Relaxed point defects in Sr2Ti6O11N2 (C2/m)

Each is one defect in a periodic cell, named by the atoms that it adds and removes. Nearby atoms may have rearranged, and its site needn't be the most stable one. Unless it was free, the lattice is the bulk crystal's, which may come from another functional.

Ti in place of one O atom (N10O54Sr10Ti31, charge +3, atomic moments summing to 0.9 μB), loosely relaxed in r2SCAN:
105
Lattice="6.0362 1.9275 9.1119 1.3809 7.7102 -9.0399 -7.417 9.6377 -0.0719" pbc="T T T"
O -1.151 11.598 -8.199
O -4.155 15.431 -8.091
Sr 0.269 9.587 -6.997
Ti -2.487 11.513 -6.889
N -2.855 13.493 -6.86
O 1.887 7.685 -6.341
O -1.06 7.697 -5.621
O -1.056 11.52 -5.6
Ti -4.172 13.473 -5.252
Ti 3.237 7.722 -5.172
O -3.719 11.561 -5.206
O -3.667 15.428 -5.149
O -2.32 13.473 -3.953
Ti -1.896 7.738 -3.94
O -2.378 9.642 -3.934
Ti -1.841 11.537 -3.88
Ti -1.926 15.427 -3.93
O -2.319 17.357 -3.929
O -4.99 13.509 -3.51
O 2.419 7.731 -3.376
O 2.406 11.583 -3.425
O -0.549 7.791 -2.767
O -0.513 3.805 -2.675
O -0.499 11.565 -2.682
O -0.502 15.437 -2.678
Sr 0.851 5.834 -2.479
Ti 3.925 7.772 -2.253
Ti -3.525 13.459 -2.321
N -3.173 7.713 -2.221
Ti -3.544 9.656 -2.189
N -3.15 11.571 -2.23
N 4.213 9.648 -2.123
Ti 3.848 11.564 -2.063
Sr 1.155 13.462 -2.144
N -3.194 15.418 -2.147
Sr 1.014 9.681 -1.985
Sr -6.339 11.592 -2.035
O -1.728 17.355 -1.056
O -1.781 5.789 -1.036
O -1.844 9.644 -1.012
O -1.653 13.513 -1.011
Ti -1.412 15.429 -1.008
Ti -1.684 7.731 -0.887
O -4.875 9.658 -0.881
Ti -1.67 11.596 -0.851
Ti -1.708 3.864 -0.817
O 2.607 3.96 -0.756
Ti 5.752 9.632 -0.794
O 2.5 11.635 -0.819
Ti 3.272 5.729 -0.331
O 0.158 7.78 -0.273
O 0.014 0.045 0.027
O 0.013 3.721 -0.044
O -0.016 11.392 0.041
O -0.032 15.522 0.158
O 4.73 5.796 0.79
Ti -5.705 9.631 0.779
O -2.563 11.64 0.812
O 1.788 5.804 0.925
O -2.434 7.711 0.854
O 1.944 9.599 0.864
O 4.899 9.581 0.883
Ti 1.673 11.568 0.869
Ti 1.762 15.415 0.881
O 1.841 1.937 1.031
Ti 1.572 3.803 0.97
Ti 1.528 7.773 0.969
O 1.772 13.487 1.028
Sr 6.383 7.71 1.995
Sr -1.03 13.508 2.01
Ti -3.835 7.732 2.107
Sr -1.173 9.719 2.068
Ti -3.859 11.619 2.125
Sr -1.206 5.758 2.179
Ti 3.577 9.6 2.158
N -4.241 9.653 2.205
N 3.151 11.544 2.237
N 3.131 3.886 2.292
N 3.136 7.688 2.292
Ti 3.566 5.796 2.474
O 0.474 7.719 2.616
O 0.481 3.859 2.668
O 0.5 11.543 2.665
O 0.519 15.445 2.694
O 5.033 5.786 3.538
O -2.423 7.707 3.469
O -2.43 11.592 3.453
O 2.309 1.933 3.935
Ti 1.821 3.815 3.938
Ti 1.843 7.762 3.904
O 2.3 9.638 3.912
Ti 1.823 11.569 3.901
O 2.309 5.79 3.962
Ti -3.223 11.624 5.142
O 3.66 3.857 5.204
O 3.676 7.71 5.193
Ti 4.135 5.773 5.324
O 1.034 7.722 5.604
O 1.036 11.572 5.607
O -1.901 11.623 6.366
N 2.875 5.793 6.874
Ti 2.475 7.738 6.922
Sr -0.241 9.716 6.929
O 4.157 3.855 8.132
O 1.118 7.695 8.212

Ti in place of one O atom (N10O54Sr10Ti31, charge +5, atomic moments summing to 0.7 μB), relaxed in r2SCAN:
105
Lattice="6.0362 1.9275 9.1119 1.3809 7.7102 -9.0399 -7.417 9.6377 -0.0719" pbc="T T T"
O -1.123 11.572 -8.187
O -4.139 15.44 -8.112
Sr 0.223 9.566 -6.947
Ti -2.492 11.517 -6.903
N -2.844 13.504 -6.872
O 1.884 7.68 -6.349
O -1.07 7.67 -5.624
O -1.046 11.552 -5.594
Ti -4.156 13.487 -5.269
Ti 3.237 7.725 -5.193
O -3.693 11.573 -5.206
O -3.624 15.435 -5.167
Ti -1.849 15.403 -4.04
Ti -1.891 7.736 -3.931
O -2.357 9.643 -3.931
Ti -1.82 11.509 -3.899
O -2.313 13.514 -3.918
O -2.296 17.347 -3.932
O -4.984 13.483 -3.515
O 2.446 7.707 -3.36
O 2.4 11.577 -3.42
O -0.54 7.763 -2.761
O -0.528 3.81 -2.678
O -0.504 11.548 -2.676
O -0.512 15.44 -2.705
Sr 0.863 5.797 -2.443
Ti -3.529 13.403 -2.354
Ti 4.002 7.777 -2.331
N -3.161 7.72 -2.223
Ti -3.549 9.638 -2.173
N -3.159 11.575 -2.249
N 4.207 9.632 -2.135
Sr -6.356 11.575 -2.065
Sr 1.15 13.457 -2.14
N -3.25 15.428 -2.08
Sr 1.024 9.676 -2.002
Ti 3.839 11.567 -2.048
O -1.661 13.514 -1.05
O -1.746 17.345 -1.067
O -1.819 5.791 -1.022
O -1.836 9.648 -1.008
Ti -1.401 15.418 -1.033
Ti -1.64 7.741 -0.892
O -4.878 9.677 -0.878
Ti -1.654 11.604 -0.853
Ti -1.706 3.847 -0.817
Ti 5.742 9.624 -0.784
O 2.5 11.598 -0.807
O -4.732 13.607 -0.796
Ti 3.303 5.671 -0.298
O 0.199 7.743 -0.281
O 0.045 3.788 -0.099
O 0.001 0.031 0.023
O -0.022 11.441 0.049
O -0.034 15.509 0.144
O 4.746 5.766 0.812
O -2.421 7.729 0.845
Ti -5.728 9.637 0.771
O -2.579 11.66 0.795
O 1.793 5.84 0.863
O 1.885 9.588 0.909
O 4.869 9.568 0.871
Ti 1.673 11.564 0.885
Ti 1.748 15.403 0.878
O 1.815 1.951 1.02
Ti 1.516 3.779 1.023
O 1.805 13.488 1.026
Ti 1.453 7.783 1.118
Ti -3.86 7.745 2.031
Sr 6.37 7.701 2.014
Sr -1.028 13.519 2.016
Sr -1.232 5.751 2.149
Sr -1.185 9.76 2.065
Ti -3.862 11.631 2.11
Ti 3.564 9.596 2.17
N -4.249 9.666 2.194
N 3.161 11.54 2.238
N 3.107 3.902 2.28
N 3.102 7.679 2.262
Ti 3.562 5.794 2.495
O 0.471 3.866 2.657
O 0.444 7.746 2.671
O 0.514 11.562 2.667
O 0.533 15.456 2.684
O -2.368 7.725 3.442
O -2.434 11.609 3.435
O 5.024 5.8 3.552
O 2.308 1.936 3.933
O 2.303 9.637 3.921
Ti 1.827 11.582 3.908
Ti 1.819 3.815 3.96
O 2.298 5.791 3.975
Ti 1.859 7.771 4
Ti -3.206 11.654 5.125
O 3.647 3.859 5.2
O 3.641 7.712 5.189
Ti 4.122 5.776 5.329
O 1.011 7.728 5.623
O 1.047 11.57 5.611
O -1.905 11.626 6.358
N 2.862 5.789 6.884
Sr -0.245 9.711 6.913
Ti 2.494 7.742 6.98
O 4.158 3.849 8.125
O 1.111 7.705 8.215

Ti in place of one N atom (N9O55Sr10Ti31, charge +1), loosely relaxed in r2SCAN:
105
Lattice="6.0362 1.9275 9.1119 1.3809 7.7102 -9.0399 -7.417 9.6377 -0.0719" pbc="T T T"
O -1.181 11.568 -8.238
O -4.186 15.466 -8.045
Sr 0.244 9.631 -7.002
Ti -2.457 11.55 -6.885
N -2.863 13.482 -6.846
O 1.846 7.696 -6.426
O -1.055 7.697 -5.604
O -1.025 11.553 -5.621
O -3.687 11.559 -5.18
Ti -4.209 13.483 -5.212
O -3.773 15.398 -5.162
Ti 3.016 7.595 -5.058
O -2.3 13.472 -3.959
Ti -1.863 7.706 -3.892
O -2.328 9.629 -3.937
Ti -1.85 11.532 -3.909
Ti -1.907 15.321 -3.767
O -2.309 17.322 -3.765
O 2.457 11.471 -3.455
O -4.983 13.449 -3.481
O 2.353 7.744 -3.325
O -0.504 3.874 -2.689
O -0.516 7.693 -2.689
O -0.484 11.559 -2.712
O -0.488 15.369 -2.691
N -3.165 7.713 -2.259
N -3.132 11.56 -2.266
Ti -3.551 9.636 -2.191
Ti -3.571 13.457 -2.174
N -3.15 15.386 -2.228
Ti 3.879 7.702 -2.076
N 4.254 9.659 -2.144
Sr -6.364 11.576 -2.108
Ti 3.858 11.588 -2.121
Sr 1.072 9.628 -2.001
Sr 1.083 13.474 -2.046
Sr 1.029 5.79 -1.947
O -1.775 5.786 -1.003
O -1.746 9.632 -1.041
O -1.745 13.485 -0.999
O -1.784 17.349 -1.009
Ti -1.731 3.845 -0.872
Ti -1.704 7.699 -0.911
O -4.851 9.619 -0.861
Ti -1.641 11.576 -0.944
O 2.593 7.667 -0.752
Ti 5.649 9.639 -0.76
O 2.562 11.602 -0.812
O -4.858 13.47 -0.848
Ti -1.719 15.416 -0.811
O -0.006 0.036 -0.026
O -0.009 3.863 0.013
O 0.01 7.718 -0.006
O 0.053 11.533 -0.034
O -0.008 15.499 0.031
Ti -5.836 9.634 0.729
O -2.572 7.744 0.789
O -2.468 11.506 0.766
Ti 1.649 3.879 0.867
O 4.845 5.785 0.894
Ti 1.716 7.693 0.879
O 4.865 9.627 0.912
Ti 1.736 11.586 0.855
Ti 1.655 15.386 0.851
O 1.858 1.884 1.013
O 1.74 5.769 1.033
O 1.797 9.639 1.007
O 1.781 13.511 1.023
Sr -0.761 9.639 1.579
Sr -1.004 5.755 1.859
Ti -3.889 11.7 1.899
Ti -3.937 7.605 2.024
Sr -1.055 13.462 2.023
Sr 6.282 7.678 2.113
Ti 3.547 5.788 2.247
Ti 3.531 9.631 2.231
N 3.162 3.898 2.285
N 3.131 7.714 2.28
N 3.177 11.568 2.251
O 0.519 3.785 2.679
O 0.469 7.702 2.684
O 0.528 11.577 2.658
O 0.489 15.409 2.697
O -2.53 8.083 3.384
O -2.304 11.517 3.423
O 4.968 5.811 3.512
Ti -3.21 9.867 3.466
O 2.567 1.654 3.806
Ti 1.879 3.877 3.871
O 2.256 5.779 3.931
Ti 1.808 7.719 3.89
O 2.313 9.646 3.924
Ti 1.838 11.567 3.896
O 3.701 3.9 5.141
Ti 4.174 5.83 5.247
O 3.673 7.718 5.177
Ti 4.143 2.072 5.364
O 1.024 7.727 5.623
O 1.048 11.58 5.616
O -1.864 11.596 6.383
N 2.864 5.8 6.859
Ti 2.458 7.72 6.913
Sr -0.329 9.633 6.955
O 4.254 3.865 8.083
O 1.15 7.732 8.247

Ti in place of one N atom (N9O55Sr10Ti31, charge +3), loosely relaxed in r2SCAN:
105
Lattice="6.0362 1.9275 9.1119 1.3809 7.7102 -9.0399 -7.417 9.6377 -0.0719" pbc="T T T"
O -1.188 11.599 -8.243
O -4.235 15.491 -8.105
Sr 0.206 9.672 -7.055
Ti -2.493 11.573 -6.916
N -2.873 13.476 -6.831
O 1.811 7.74 -6.466
O -1.067 7.701 -5.626
O -1.068 11.55 -5.611
O -3.451 15.761 -5.34
O -3.776 11.564 -5.197
Ti -4.16 13.438 -5.238
Ti 2.978 7.825 -5.109
O -2.322 13.449 -3.97
Ti -1.871 7.707 -3.926
O -2.368 9.626 -3.947
Ti -1.853 11.498 -3.899
O -2.216 17.346 -3.761
Ti -1.835 15.213 -3.717
O -4.957 13.601 -3.521
O 2.367 7.674 -3.369
O 2.409 11.576 -3.448
O -0.526 3.874 -2.681
O -0.527 7.711 -2.719
O -0.52 11.553 -2.688
O -0.461 15.311 -2.585
N -3.169 7.706 -2.267
N -3.182 11.564 -2.281
N -3.121 15.395 -2.27
Ti -3.588 9.628 -2.217
N 4.244 9.635 -2.215
Ti 3.865 7.674 -2.086
Sr -6.378 11.599 -2.132
Ti 3.827 11.609 -2.119
Ti -3.622 13.454 -2.148
Sr 1.044 5.801 -2.033
Sr 1.067 9.621 -1.993
Sr 1.106 13.45 -2.022
O -1.802 5.783 -1.019
O -1.815 9.64 -1.046
O -1.864 13.48 -0.974
O -1.805 17.351 -1.013
Ti -1.723 3.866 -0.87
Ti -1.667 7.702 -0.943
O -4.882 9.624 -0.885
Ti -1.685 11.57 -0.918
O 2.5 3.843 -0.802
O 2.625 7.669 -0.768
Ti 5.647 9.652 -0.787
O 2.542 11.565 -0.816
Ti -1.682 15.417 -0.802
O -0.029 0.165 -0.094
O 0.059 7.78 -0.107
O -0.024 3.673 -0.011
O 0.003 11.548 -0.03
O -0.042 15.383 0.088
Ti -5.875 9.664 0.681
O -2.449 7.764 0.799
O -2.548 11.519 0.79
Ti 1.681 15.414 0.848
Ti 1.599 3.89 0.877
O 4.83 5.791 0.883
Ti 1.704 7.683 0.874
O 4.859 9.622 0.877
Ti 1.722 11.586 0.865
O 1.889 1.879 1.03
O 1.745 5.753 0.993
O 1.799 9.631 0.996
O 1.776 13.506 1.01
Sr -0.761 9.647 1.571
Ti -3.936 7.617 1.87
Sr -0.993 13.522 1.902
Ti -3.924 11.676 1.984
Sr -1.123 5.803 2.095
N 3.156 3.865 2.25
Ti 3.564 5.784 2.24
N 3.152 7.697 2.243
Sr 6.264 7.693 2.159
Ti 3.524 9.634 2.201
N 3.147 11.559 2.242
O 0.516 7.69 2.616
O 0.493 11.576 2.644
O 0.491 3.842 2.651
O 0.522 15.476 2.698
O -2.522 11.175 3.38
O 4.985 5.784 3.505
O -2.27 7.819 3.507
Ti -3.198 9.413 3.471
O 2.287 1.919 3.918
Ti 1.815 3.853 3.89
O 2.312 5.78 3.915
Ti 1.823 7.701 3.87
O 2.309 9.627 3.898
Ti 1.815 11.548 3.872
O 3.704 3.875 5.148
Ti 4.174 5.826 5.222
O 3.674 7.713 5.173
Ti 4.128 2.043 5.318
O 1.021 7.719 5.589
O 1.024 11.543 5.596
O -1.893 11.642 6.338
N 2.849 5.796 6.846
Ti 2.438 7.73 6.885
Sr -0.333 9.64 6.852
O 4.119 3.862 8.085
O 1.13 7.752 8.224

Ti in place of one N atom (N9O55Sr10Ti31, charge +5), loosely relaxed in r2SCAN:
105
Lattice="6.0362 1.9275 9.1119 1.3809 7.7102 -9.0399 -7.417 9.6377 -0.0719" pbc="T T T"
O -1.158 11.569 -8.224
O -4.042 15.544 -8.006
Sr 0.256 9.64 -6.957
Ti -2.445 11.541 -6.902
N -2.809 13.505 -6.865
O 2.032 7.706 -6.396
O -1.05 7.711 -5.622
O -1.044 11.531 -5.603
O -3.721 11.566 -5.214
Ti -4.202 13.469 -5.205
O -3.61 15.452 -5.195
Ti 3.201 7.703 -5.04
Ti -1.859 7.711 -3.916
O -2.374 9.617 -3.938
Ti -1.859 11.478 -3.896
O -2.333 13.409 -3.937
O -2.254 17.343 -3.911
Ti -1.986 15.183 -3.736
O 2.405 11.567 -3.461
O -4.993 13.505 -3.515
O 2.405 7.698 -3.423
O -0.535 3.899 -2.654
O -0.53 7.697 -2.694
O -0.532 11.541 -2.673
O -0.547 15.368 -2.649
N -3.176 7.71 -2.251
Sr -6.371 11.583 -2.257
N -3.184 11.552 -2.26
N -3.195 15.392 -2.261
Ti -3.599 9.619 -2.214
N 4.181 9.652 -2.201
Sr 1.078 9.634 -2.068
Ti 3.793 11.658 -2.071
Ti -3.623 13.423 -2.121
Sr 1.051 13.474 -2.105
Sr 1.056 5.796 -2.039
Ti 3.842 7.68 -2.024
O -1.897 17.354 -1.055
O -1.835 5.775 -0.975
O -1.808 9.636 -1.023
O -1.872 13.499 -0.972
Ti -1.703 3.864 -0.867
Ti -1.697 7.683 -0.923
O -4.931 9.646 -0.918
Ti -1.693 11.565 -0.91
O 2.492 3.785 -0.79
O 2.554 7.66 -0.796
Ti 5.63 9.666 -0.801
O 2.487 11.613 -0.826
Ti -1.672 15.422 -0.829
O 0.024 7.703 -0.058
O -0.012 3.666 0.025
O -0.011 11.612 -0.014
O -0.006 15.632 0.03
O 7.367 9.59 0.054
Ti -5.881 9.645 0.667
O -2.504 7.786 0.836
O -2.531 11.472 0.832
Ti 1.625 3.855 0.878
O 4.879 5.798 0.89
Ti 1.691 7.671 0.895
O 4.861 9.625 0.879
Ti 1.701 11.597 0.874
Ti 1.674 15.412 0.859
O 1.775 5.728 1.013
O 1.803 9.638 0.96
O -5.451 11.455 1.048
O 1.784 13.547 1.022
Sr -0.746 9.631 1.375
Sr -1.048 5.775 1.989
Sr -1.025 13.483 1.983
Ti -3.848 7.594 2.082
Ti -3.86 11.687 2.083
Ti 3.593 5.802 2.226
N 3.148 7.702 2.234
Sr 6.31 7.712 2.165
Ti 3.539 9.635 2.196
N 3.154 11.57 2.22
N 3.221 3.848 2.251
O 0.507 7.731 2.62
O 0.503 11.537 2.633
O 0.526 3.813 2.658
O 0.537 15.461 2.666
O 4.99 5.811 3.521
O -2.335 7.833 3.485
O -2.351 11.45 3.487
Ti -2.431 9.639 3.819
O 2.41 1.893 3.917
Ti 1.824 3.883 3.905
O 2.308 5.785 3.898
Ti 1.815 7.723 3.885
O 2.326 9.637 3.891
Ti 1.817 11.553 3.879
O 3.685 3.942 5.176
Ti 4.178 5.877 5.233
O 3.656 7.731 5.175
Ti 4.023 2.159 5.359
O 1.006 7.728 5.592
O 1.014 11.556 5.581
O -1.966 11.611 6.38
N 2.844 5.813 6.862
Ti 2.417 7.735 6.907
Sr -0.351 9.626 6.988
O 4.112 3.855 8.09
O 1.122 7.765 8.236

Ti in place of one N atom (N9O55Sr10Ti31, charge +7), loosely relaxed in r2SCAN:
105
Lattice="6.0362 1.9275 9.1119 1.3809 7.7102 -9.0399 -7.417 9.6377 -0.0719" pbc="T T T"
O -1.136 11.566 -8.241
O -4.217 15.442 -8.022
Sr 0.271 9.638 -7.049
Ti -2.41 11.488 -6.935
N -2.795 13.467 -6.9
Ti -2.797 15.237 -6.798
O 1.93 7.737 -6.411
O -1.013 7.665 -5.673
O -1.024 11.526 -5.615
O -3.694 11.506 -5.226
Ti -4.253 13.322 -5.175
O -3.737 15.396 -5.198
Ti 3.108 7.797 -5.085
Ti -1.884 7.697 -4.061
O -2.33 9.595 -3.957
O -2.356 13.391 -3.963
O -2.3 17.284 -3.991
Ti -1.832 11.46 -3.922
Ti -2.005 15.181 -3.733
O 2.392 7.722 -3.458
O 2.445 11.571 -3.483
O -5.019 13.41 -3.515
O -0.524 3.92 -2.652
O -0.452 7.69 -2.74
O -0.52 11.509 -2.676
O -0.552 15.358 -2.725
N -3.111 7.697 -2.289
N -3.154 11.499 -2.257
N -3.214 15.378 -2.292
Sr 1.184 5.71 -2.193
Ti -3.583 9.575 -2.215
N 4.22 9.621 -2.244
Sr 1.193 9.71 -2.166
Sr -6.402 11.563 -2.176
Ti 3.85 11.662 -2.104
Ti -3.591 13.358 -2.125
Sr 1.071 13.478 -2.133
Ti 3.825 7.684 -1.998
Ti -1.467 7.684 -1.209
O -1.9 17.324 -1.071
O -1.876 13.464 -1.029
Ti -1.692 3.901 -0.888
O -1.877 5.822 -0.919
O 2.442 7.661 -0.853
O -4.865 9.541 -0.869
O -1.818 9.557 -0.916
Ti -1.653 11.536 -0.929
O 2.535 11.583 -0.863
O 2.512 3.81 -0.814
Ti 5.672 9.659 -0.833
Ti -1.698 15.39 -0.831
O -0.01 3.668 -0.009
O 0.029 11.588 -0.043
O -0.007 15.438 -0.037
O -0.179 7.635 0.186
Ti -5.846 9.636 0.673
Ti 1.604 3.882 0.838
O 4.892 9.583 0.839
O -2.494 11.523 0.812
Ti 1.745 11.584 0.827
Ti 1.65 15.34 0.798
O -2.538 15.421 0.793
Ti 1.657 7.642 0.899
O 1.819 9.615 0.938
O 1.91 1.866 1.01
O 1.766 5.739 0.999
O 1.856 13.497 0.982
Sr -0.652 9.696 1.455
Ti -3.908 11.719 1.942
Sr -1.018 5.743 2.046
Sr -1.037 13.458 1.992
Sr 6.348 7.677 2.148
Ti 3.547 9.605 2.108
N 3.221 3.861 2.224
Ti 3.6 5.806 2.22
N 3.129 7.687 2.196
N 3.193 11.533 2.196
O -4.097 9.622 2.264
O 0.538 3.818 2.641
O 0.551 11.543 2.616
O 0.518 7.737 2.677
O 0.535 15.356 2.651
O -2.362 7.848 3.184
O -2.283 11.348 3.45
O 5.004 5.816 3.493
Ti -2.754 9.612 3.53
O 2.424 1.906 3.881
Ti 1.841 3.893 3.88
O 2.336 5.78 3.894
Ti 1.834 7.697 3.899
O 2.4 9.619 3.897
Ti 1.836 11.521 3.871
O 3.744 3.918 5.159
Ti 4.209 5.868 5.212
O 3.694 7.723 5.16
Ti 4.075 2.127 5.324
O 1.036 7.727 5.599
O 1.048 11.512 5.589
O -1.942 11.57 6.36
N 2.877 5.816 6.844
Ti 2.45 7.748 6.914
Sr -0.341 9.605 6.912
O 4.146 3.848 8.065
O 1.142 7.781 8.225
O -1.378 11.589 8.972

Ti in place of one N atom (N9O55Sr10Ti31, charge +4, atomic moments summing to 0.9 μB), loosely relaxed in r2SCAN:
105
Lattice="6.0362 1.9275 9.1119 1.3809 7.7102 -9.0399 -7.417 9.6377 -0.0719" pbc="T T T"
O -1.172 11.601 -8.239
O -4.177 15.474 -8.109
Sr 0.228 9.66 -7.066
Ti -2.459 11.546 -6.928
N -2.863 13.487 -6.852
O 1.833 7.709 -6.476
O -1.063 7.701 -5.621
O -1.064 11.55 -5.613
O -3.428 15.747 -5.33
O -3.756 11.569 -5.207
Ti -4.173 13.417 -5.227
Ti 2.993 7.817 -5.123
O -2.322 13.446 -3.975
Ti -1.868 7.707 -3.92
O -2.367 9.626 -3.945
Ti -1.854 11.495 -3.897
O -2.201 17.352 -3.753
Ti -1.841 15.206 -3.714
O 2.408 11.573 -3.451
O -4.962 13.604 -3.535
O 2.385 7.68 -3.39
O -0.534 3.881 -2.671
O -0.53 7.707 -2.706
O -0.527 11.551 -2.679
O -0.473 15.31 -2.577
N -3.171 7.707 -2.262
N -3.185 11.565 -2.284
N -3.131 15.397 -2.274
Ti -3.584 9.625 -2.216
N 4.239 9.639 -2.216
Sr 1.056 5.802 -2.056
Ti 3.861 7.683 -2.076
Sr -6.375 11.601 -2.132
Ti 3.82 11.614 -2.108
Ti -3.619 13.451 -2.141
Sr 1.065 9.62 -2.007
Sr 1.105 13.446 -2.048
O -1.814 5.786 -1.001
O -1.833 9.642 -1.039
O -1.891 13.481 -0.97
O -1.822 17.35 -1.012
Ti -1.712 3.869 -0.885
Ti -1.673 7.699 -0.933
O -4.894 9.62 -0.901
Ti -1.689 11.567 -0.919
O 2.492 3.844 -0.811
O 2.607 7.665 -0.78
Ti 5.647 9.654 -0.787
O 2.524 11.568 -0.823
Ti -1.703 15.416 -0.806
O -0.027 0.146 -0.084
O 0.047 7.8 -0.094
O -0.022 3.648 -0.01
O -0.005 11.575 -0.017
O -0.055 15.396 0.097
Ti -5.869 9.652 0.67
O -2.47 7.775 0.82
O -2.55 11.507 0.797
Ti 1.649 15.387 0.831
Ti 1.596 3.893 0.872
O 4.822 5.79 0.881
Ti 1.696 7.682 0.874
O 4.865 9.618 0.881
Ti 1.711 11.577 0.863
O 1.897 1.866 1.026
O 1.736 5.754 0.99
O 1.808 9.64 0.991
O 1.809 13.513 1.004
Sr -0.755 9.648 1.569
Ti -3.931 7.589 1.912
Sr -1.021 13.51 1.922
Ti -3.928 11.683 1.982
Sr -1.107 5.8 2.093
N 3.158 3.863 2.244
Ti 3.56 5.788 2.243
N 3.151 7.7 2.238
Sr 6.252 7.684 2.166
Ti 3.534 9.632 2.203
N 3.157 11.567 2.233
O 0.495 3.838 2.646
O 0.519 7.694 2.614
O 0.5 11.58 2.639
O 0.529 15.469 2.693
O -2.502 11.209 3.392
O 4.981 5.783 3.506
O -2.267 7.836 3.501
Ti -3.15 9.458 3.508
O 2.298 1.916 3.907
Ti 1.811 3.855 3.893
O 2.309 5.782 3.911
Ti 1.822 7.704 3.872
O 2.312 9.635 3.892
Ti 1.811 11.542 3.879
O 3.7 3.885 5.15
Ti 4.169 5.833 5.224
O 3.669 7.717 5.174
Ti 4.127 2.068 5.328
O 1.018 7.722 5.585
O 1.021 11.553 5.586
O -1.9 11.653 6.356
N 2.849 5.799 6.847
Sr -0.332 9.641 6.836
Ti 2.43 7.732 6.891
O 4.108 3.862 8.097
O 1.105 7.748 8.212

Ti in place of one N atom (N9O55Sr10Ti31, charge +6, atomic moments summing to 0.6 μB), loosely relaxed in r2SCAN:
105
Lattice="6.0362 1.9275 9.1119 1.3809 7.7102 -9.0399 -7.417 9.6377 -0.0719" pbc="T T T"
O -1.177 11.492 -8.254
O -4.137 15.506 -8.094
Ti -2.455 11.542 -6.924
N -2.833 13.527 -6.883
Sr 0.235 9.678 -6.84
O 1.948 7.711 -6.446
O -1.055 7.72 -5.578
O -1.056 11.567 -5.626
O -3.734 11.574 -5.218
Ti -4.228 13.431 -5.245
O -3.686 15.466 -5.233
Ti 3.09 7.712 -5.027
O -2.31 13.459 -3.99
O -2.505 17.35 -3.983
Ti -1.866 7.712 -3.875
O -2.339 9.634 -3.922
Ti -1.832 11.504 -3.905
Ti -2.164 15.268 -3.887
O -4.979 13.505 -3.537
O 2.305 7.704 -3.421
O 2.439 11.557 -3.444
O -0.492 15.893 -3.17
O -0.5 3.861 -2.659
O -0.502 11.574 -2.687
O -0.537 7.7 -2.646
Sr -6.398 11.516 -2.258
N -3.139 11.577 -2.282
N -3.164 15.406 -2.277
N -3.178 7.712 -2.233
Ti -3.548 9.647 -2.186
N 4.23 9.643 -2.191
Ti -3.613 13.428 -2.158
Ti 3.801 11.634 -2.079
Sr 1.031 13.537 -2.073
Sr 1.015 5.772 -1.966
Ti 3.815 7.694 -2.03
Sr 1.037 9.65 -2.016
O -1.782 13.544 -1.089
O -1.816 5.761 -0.978
O -1.76 9.655 -1.021
O -1.959 17.353 -1.006
Ti -1.679 3.828 -0.869
Ti -1.685 7.688 -0.923
Ti -1.66 11.592 -0.921
O -4.898 13.417 -0.877
O 2.518 7.689 -0.796
O -4.793 9.701 -0.813
O 2.52 11.602 -0.796
Ti -1.718 15.442 -0.752
Ti 5.61 9.638 -0.683
O 0.057 15.509 -0.223
O 0.007 3.837 0.029
O -0.008 7.651 0.036
O -0.012 11.606 0.02
Ti -5.896 9.665 0.684
O -2.572 7.787 0.786
O -2.568 11.56 0.77
Ti 1.658 3.86 0.869
Ti 1.681 7.694 0.919
Ti 1.687 11.565 0.89
O -2.463 15.4 0.88
Ti 1.681 15.381 0.863
O 1.858 5.742 1.023
O 1.802 9.632 1.001
O 4.934 9.674 0.965
O 1.769 13.519 1.046
O 1.886 1.862 1.101
Sr -0.915 9.633 1.54
Sr -1.043 5.77 1.88
Ti -3.899 7.654 2.021
Ti -3.881 11.644 2.043
Sr -1.032 13.452 2.011
N 3.225 3.825 2.279
Ti 3.568 5.796 2.257
N 3.173 7.706 2.258
Sr 6.259 7.711 2.332
Ti 3.515 9.643 2.271
N 3.139 11.569 2.258
O 0.512 15.443 2.603
O 0.521 3.857 2.659
O 0.505 7.714 2.681
O 0.48 11.524 2.7
O -2.511 8.246 3.365
O -2.504 11.048 3.368
O 4.999 5.783 3.533
O 2.348 1.885 3.898
Ti 1.815 3.91 3.892
O 2.334 5.78 3.909
Ti 1.819 7.716 3.926
O 2.332 9.636 3.926
Ti 1.814 11.563 3.913
Ti -2.033 9.631 4.581
Ti 3.869 2.077 5.239
O 3.737 3.888 5.158
Ti 4.207 5.849 5.242
O 3.692 7.717 5.2
O 1.038 7.704 5.634
O 1.045 11.57 5.64
O -1.876 11.101 5.862
N 2.887 5.777 6.858
Ti 2.482 7.702 6.933
Sr -0.151 9.621 7.245
O 4.247 3.807 8.005
O 1.226 7.689 8.287
O -1.351 11.519 8.747
